Relaxed structures: Pm-3m YAg(110) on P-3m1 Ge2Sb2Te5(0001)

4 cells of YAg(110) on 5 of Ge2Sb2Te5(0001), with [001] along [1-100]; the film is strained by +3.9% and +1.8% in the plane and −2.3% along its normal. The learned potential PET-MAD placed the film on the substrate, for up to three pairs of terminations. DFT then relaxed up to 6 Å on each side of the interface, with the rest of the substrate held and the rest of the film rigid, and the same atoms of each slab alone.

The strained slab of Pm-3m YAg(110) alone (20 Ag and 20 Y atoms), relaxed in r2SCAN+rVV10:
40
Lattice="0 7.3495 0 -10.6082 -3.6748 0 0 0 23.04" pbc="T T F"
Y -9.527 -3.083 6.611
Y -9.525 0.592 6.613
Y -4.222 0.592 6.608
Y -4.222 4.268 6.617
Ag -6.877 -1.25 6.75
Ag -6.875 2.434 6.749
Ag -1.572 2.434 6.749
Ag -1.571 6.099 6.749
Ag -9.522 -1.248 9.01
Ag -4.225 -1.238 9.011
Ag -9.533 2.431 9.01
Ag -4.223 2.422 9.01
Y -6.873 0.591 9.095
Y -1.571 0.59 9.095
Y -6.874 4.265 9.098
Y -1.569 4.265 9.098
Y -9.523 -3.084 11.523
Ag -6.871 -1.246 11.523
Y -9.523 0.591 11.523
Y -4.219 0.591 11.523
Ag -6.871 2.428 11.523
Ag -1.567 2.428 11.523
Y -4.219 4.266 11.523
Ag -1.567 6.103 11.523
Y -6.877 0.59 13.997
Y -1.573 0.59 13.997
Y -6.877 4.265 13.997
Y -1.573 4.265 13.997
Ag -9.534 -1.245 14.078
Ag -4.23 -1.245 14.078
Ag -9.534 2.429 14.078
Ag -4.23 2.429 14.078
Ag -6.88 -1.242 16.34
Ag -6.88 2.433 16.34
Ag -1.576 2.433 16.34
Ag -1.576 6.107 16.34
Y -9.528 -3.079 16.465
Y -9.528 0.595 16.465
Y -4.224 0.595 16.465
Y -4.224 4.27 16.465
